Relaxed crystal structures

PdZr15O32 (P1), relaxed in r2SCAN:
{"group": "P1", "cell": {"a": 9.057, "b": 9.148, "c": 8.914, "alpha": 68.98, "beta": 108.36, "gamma": 68.43}, "sites": [["Pd", "1a", 0.4544, 0.1373, 0.0766], ["Zr", "1a", -0.0034, 0.3781, 0.8777], ["Zr", "1a", -0.0009, 0.1494, 0.6215], ["Zr", "1a", 0.5148, 0.344, 0.3752], ["Zr", "1a", 0.2575, 0.6169, 0.8784], ["Zr", "1a", 0.7706, 0.871, 0.6354], ["Zr", "1a", 0.7388, 0.6689, 0.3661], ["Zr", "1a", 0.2544, 0.8517, 0.12], ["Zr", "1a", 0.7649, 0.1364, 0.8729], ["Zr", "1a", 0.2762, 0.3764, 0.6193], ["Zr", "1a", 0.2468, 0.1425, 0.3816], ["Zr", "1a", 0.7604, 0.3486, 0.1341], ["Zr", "1a", 0.4962, 0.6358, 0.6041], ["Zr", "1a", 0.0158, 0.8651, 0.3818], ["Zr", "1a", -0.0279, 0.633, 0.1156], ["Zr", "1a", 0.494, 0.8557, 0.8721], ["O", "1a", 0.036, 0.1271, 0.9065], ["O", "1a", 0.4822, 0.333, 0.1054], ["O", "1a", 0.2682, 0.1592, 0.1563], ["O", "1a", 0.2215, 0.3636, 0.8392], ["O", "1a", 0.5167, 0.1084, 0.453], ["O", "1a", 0.9404, 0.3975, 0.5922], ["O", "1a", 0.802, 0.0988, 0.6632], ["O", "1a", 0.7303, 0.3446, 0.3524], ["O", "1a", 0.7624, 0.6492, 0.6408], ["O", "1a", 0.2221, 0.875, 0.842], ["O", "1a", 0.0357, 0.6099, 0.9134], ["O", "1a", 0.9968, 0.8347, 0.6111], ["O", "1a", 0.3137, 0.6036, 0.143], ["O", "1a", 0.7005, 0.9202, 0.3243], ["O", "1a", 0.5266, 0.6466, 0.3803], ["O", "1a", 0.4478, 0.9179, 0.071], ["O", "1a", 0.2722, 0.1394, 0.6562], ["O", "1a", 0.7328, 0.3864, 0.8379], ["O", "1a", 0.5414, 0.1517, 0.8936], ["O", "1a", 0.4947, 0.3756, 0.5882], ["O", "1a", 0.827, 0.1118, 0.1389], ["O", "1a", 0.2187, 0.3912, 0.3506], ["O", "1a", 0.0371, 0.1121, 0.415], ["O", "1a", 0.9639, 0.3845, 0.1054], ["O", "1a", 0.0149, 0.6351, 0.3978], ["O", "1a", 0.4354, 0.869, 0.6109], ["O", "1a", 0.2962, 0.6025, 0.6556], ["O", "1a", 0.2267, 0.8596, 0.3397], ["O", "1a", 0.5223, 0.6042, 0.9259], ["O", "1a", 0.9918, 0.8577, 0.0766], ["O", "1a", 0.7544, 0.6404, 0.1518], ["O", "1a", 0.7159, 0.8569, 0.8484]]}

Zr15TiO32 (P1), no spin, relaxed in r2SCAN:
{"group": "P1", "cell": {"a": 9.524, "b": 9.524, "c": 8.556, "alpha": 68.99, "beta": 108.06, "gamma": 66.23}, "sites": [["Ti", "1a", 0.454, 0.1465, 0.1048], ["Zr", "1a", 0.0038, 0.3419, 0.8661], ["Zr", "1a", -0.0404, 0.1366, 0.6145], ["Zr", "1a", 0.503, 0.3382, 0.3694], ["Zr", "1a", 0.2486, 0.6595, 0.879], ["Zr", "1a", 0.7882, 0.871, 0.6256], ["Zr", "1a", 0.7452, 0.6675, 0.3743], ["Zr", "1a", 0.294, 0.8679, 0.1298], ["Zr", "1a", 0.7497, 0.1595, 0.8823], ["Zr", "1a", 0.2913, 0.3664, 0.6321], ["Zr", "1a", 0.253, 0.1593, 0.377], ["Zr", "1a", 0.7925, 0.3678, 0.1306], ["Zr", "1a", 0.459, 0.6341, 0.6162], ["Zr", "1a", 0.0004, 0.8424, 0.3655], ["Zr", "1a", -0.0403, 0.6336, 0.1152], ["Zr", "1a", 0.5017, 0.8417, 0.8666], ["O", "1a", 0.016, 0.0981, 0.9114], ["O", "1a", 0.3883, 0.3695, 0.0813], ["O", "1a", 0.2682, 0.104, 0.1585], ["O", "1a", 0.2228, 0.296, 0.8392], ["O", "1a", 0.5142, 0.0987, 0.4116], ["O", "1a", 0.8881, 0.3829, 0.5804], ["O", "1a", 0.7601, 0.104, 0.6609], ["O", "1a", 0.7139, 0.3023, 0.3302], ["O", "1a", 0.8691, 0.6218, 0.6619], ["O", "1a", 0.235, 0.9035, 0.8362], ["O", "1a", 0.0382, 0.697, 0.9157], ["O", "1a", 0.9923, 0.897, 0.5854], ["O", "1a", 0.3664, 0.6166, 0.1645], ["O", "1a", 0.7213, 0.9179, 0.3252], ["O", "1a", 0.538, 0.695, 0.4164], ["O", "1a", 0.4921, 0.8976, 0.0844], ["O", "1a", 0.3688, 0.1193, 0.6657], ["O", "1a", 0.7362, 0.4053, 0.8362], ["O", "1a", 0.5365, 0.1949, 0.9272], ["O", "1a", 0.494, 0.3921, 0.5929], ["O", "1a", 0.868, 0.1196, 0.1652], ["O", "1a", 0.2356, 0.4057, 0.336], ["O", "1a", 0.0384, 0.1996, 0.4153], ["O", "1a", 0.9949, 0.3958, 0.0862], ["O", "1a", 0.0142, 0.5984, 0.4099], ["O", "1a", 0.3835, 0.8819, 0.5794], ["O", "1a", 0.2588, 0.6026, 0.6606], ["O", "1a", 0.2134, 0.8023, 0.3297], ["O", "1a", 0.5147, 0.5961, 0.9102], ["O", "1a", 0.8825, 0.8824, 0.0793], ["O", "1a", 0.7591, 0.6038, 0.159], ["O", "1a", 0.7144, 0.8003, 0.8291]]}

Zr15WO32 (I-42m), relaxed in r2SCAN:
{"group": "I-42m", "cell": {"a": 10.17, "c": 10.405}, "sites": [["Zr", "2a", 0, 0, 0], ["Zr", "4c", 0, 0.5, 0], ["Zr", "8i", 0.2486, 0.2486, 0.4993], ["Zr", "16j", 0.0009, 0.2489, 0.75], ["W", "2b", 0, 0, 0.5], ["O", "8i", 0.1203, 0.1203, 0.4004], ["O", "8i", 0.124, 0.124, 0.8994], ["O", "8i", 0.1269, 0.1269, 0.1502], ["O", "8i", 0.1273, 0.1273, 0.6468], ["O", "16j", 0.1229, 0.3757, 0.0993], ["O", "16j", 0.1278, 0.3704, 0.3489]]}

Zr15WO32 (I-42m), relaxed in PBE0:
{"group": "I-42m", "cell": {"a": 10.134, "c": 10.346}, "sites": [["Zr", "2a", 0, 0, 0], ["Zr", "4c", 0, 0.5, 0], ["Zr", "8i", 0.2487, 0.2487, 0.499], ["Zr", "16j", 0.0006, 0.2488, 0.7497], ["W", "2b", 0, 0, 0.5], ["O", "8i", 0.1208, 0.1208, 0.3988], ["O", "8i", 0.1239, 0.1239, 0.8981], ["O", "8i", 0.127, 0.127, 0.1489], ["O", "8i", 0.1265, 0.1265, 0.6453], ["O", "16j", 0.1233, 0.3759, 0.1], ["O", "16j", 0.1278, 0.371, 0.3496]]}

AgZr15O32 (P1), relaxed in r2SCAN:
{"group": "P1", "cell": {"a": 8.759, "b": 9.034, "c": 9.041, "alpha": 69.04, "beta": 107.71, "gamma": 70.22}, "sites": [["Ag", "1a", 0.5436, 0.1251, 0.1596], ["Zr", "1a", -0.0119, 0.3678, 0.8662], ["Zr", "1a", 0.0006, 0.125, 0.6092], ["Zr", "1a", 0.5052, 0.37, 0.4021], ["Zr", "1a", 0.2419, 0.6349, 0.8585], ["Zr", "1a", 0.7525, 0.8798, 0.6453], ["Zr", "1a", 0.7486, 0.614, 0.3686], ["Zr", "1a", 0.239, 0.8716, 0.1204], ["Zr", "1a", 0.7481, 0.1236, 0.8832], ["Zr", "1a", 0.249, 0.366, 0.6508], ["Zr", "1a", 0.2544, 0.1287, 0.343], ["Zr", "1a", 0.75, 0.3834, 0.1184], ["Zr", "1a", 0.5063, 0.646, 0.627], ["Zr", "1a", 0.0087, 0.8518, 0.378], ["Zr", "1a", 0.0211, 0.6076, 0.1395], ["Zr", "1a", 0.4926, 0.8776, 0.8909], ["O", "1a", 0.0101, 0.1189, 0.9155], ["O", "1a", 0.4772, 0.3905, 0.058], ["O", "1a", 0.2755, 0.1254, 0.1243], ["O", "1a", 0.1757, 0.434, 0.8179], ["O", "1a", 0.5441, 0.1269, 0.3834], ["O", "1a", 0.9614, 0.3678, 0.6084], ["O", "1a", 0.7776, 0.1244, 0.6537], ["O", "1a", 0.7198, 0.3699, 0.3422], ["O", "1a", 0.7741, 0.6377, 0.6593], ["O", "1a", 0.2108, 0.8792, 0.8484], ["O", "1a", 0.0095, 0.6771, 0.893], ["O", "1a", 0.9651, 0.8899, 0.5786], ["O", "1a", 0.2876, 0.6118, 0.1671], ["O", "1a", 0.7388, 0.8561, 0.3306], ["O", "1a", 0.5475, 0.5849, 0.4393], ["O", "1a", 0.4849, 0.8178, 0.1247], ["O", "1a", 0.2715, 0.125, 0.6816], ["O", "1a", 0.7155, 0.3842, 0.8466], ["O", "1a", 0.5212, 0.1238, 0.9345], ["O", "1a", 0.4822, 0.3356, 0.6299], ["O", "1a", 0.8065, 0.1213, 0.1558], ["O", "1a", 0.2448, 0.3559, 0.354], ["O", "1a", 0.0358, 0.1479, 0.3916], ["O", "1a", 0.983, 0.3843, 0.0861], ["O", "1a", 0.0388, 0.6015, 0.4098], ["O", "1a", 0.4728, 0.899, 0.5853], ["O", "1a", 0.2742, 0.6376, 0.6377], ["O", "1a", 0.232, 0.8784, 0.3453], ["O", "1a", 0.5239, 0.6425, 0.8882], ["O", "1a", 0.9771, 0.8593, 0.1128], ["O", "1a", 0.7883, 0.6091, 0.1543], ["O", "1a", 0.6983, 0.908, 0.8442]]}

AuZr15O32 (I-42m), relaxed in r2SCAN:
{"group": "I-42m", "cell": {"a": 10.202, "c": 10.453}, "sites": [["Au", "2a", 0, 0, 0], ["Zr", "2b", 0, 0, 0.5], ["Zr", "4c", 0, 0.5, 0], ["Zr", "8i", 0.25, 0.25, 0.0013], ["Zr", "16j", 0.0006, 0.2498, 0.2513], ["O", "8i", 0.1242, 0.1242, 0.4007], ["O", "8i", 0.1252, 0.1252, 0.8941], ["O", "8i", 0.126, 0.126, 0.6497], ["O", "8i", 0.1328, 0.1328, 0.1512], ["O", "16j", 0.1213, 0.3741, 0.5985], ["O", "16j", 0.126, 0.3715, 0.8485]]}

Zr15NbO32 (I222), relaxed in r2SCAN:
{"group": "I222", "cell": {"a": 10.176, "b": 10.187, "c": 10.438}, "sites": [["Zr", "2a", 0, 0, 0], ["Zr", "2b", 0.5, 0, 0], ["Zr", "2c", 0, 0, 0.5], ["Zr", "8k", 0.0027, 0.2511, 0.2497], ["Zr", "8k", 0.249, 0.0013, 0.7533], ["Zr", "8k", 0.2493, 0.2527, 0.0009], ["Nb", "2d", 0, 0.5, 0], ["O", "8k", 0.1127, 0.3712, 0.9037], ["O", "8k", 0.1185, 0.1267, 0.5998], ["O", "8k", 0.1244, 0.1258, 0.8491], ["O", "8k", 0.1251, 0.1244, 0.0989], ["O", "8k", 0.1251, 0.3749, 0.402], ["O", "8k", 0.1246, 0.3751, 0.6526], ["O", "8k", 0.1332, 0.3732, 0.1509], ["O", "8k", 0.1338, 0.1272, 0.3497]]}

Zr15TaO32 (I222), relaxed in r2SCAN:
{"group": "I222", "cell": {"a": 10.178, "b": 10.185, "c": 10.434}, "sites": [["Zr", "2a", 0, 0, 0], ["Zr", "2b", 0.5, 0, 0], ["Zr", "2c", 0, 0, 0.5], ["Zr", "8k", 0.0025, 0.2511, 0.2498], ["Zr", "8k", 0.249, 0.0014, 0.7528], ["Zr", "8k", 0.2494, 0.2523, 0.0009], ["Ta", "2d", 0, 0.5, 0], ["O", "8k", 0.1139, 0.3725, 0.9045], ["O", "8k", 0.119, 0.1264, 0.5999], ["O", "8k", 0.1249, 0.124, 0.099], ["O", "8k", 0.125, 0.1266, 0.8492], ["O", "8k", 0.1248, 0.3751, 0.4019], ["O", "8k", 0.1251, 0.3748, 0.6527], ["O", "8k", 0.1332, 0.1274, 0.3496], ["O", "8k", 0.1326, 0.3729, 0.1507]]}

HfZr15O32 (I-42m), relaxed in r2SCAN:
{"group": "I-42m", "cell": {"a": 10.182, "c": 10.453}, "sites": [["Hf", "2a", 0, 0, 0], ["Zr", "2b", 0, 0, 0.5], ["Zr", "4c", 0, 0.5, 0], ["Zr", "8i", 0.2498, 0.2498, 0.0002], ["Zr", "16j", 0, 0.2498, 0.2498], ["O", "8i", 0.1243, 0.1243, 0.0978], ["O", "8i", 0.1253, 0.1253, 0.3483], ["O", "8i", 0.1249, 0.1249, 0.5985], ["O", "8i", 0.1245, 0.1245, 0.8487], ["O", "16j", 0.1254, 0.3746, 0.1516], ["O", "16j", 0.1248, 0.3749, 0.9015]]}
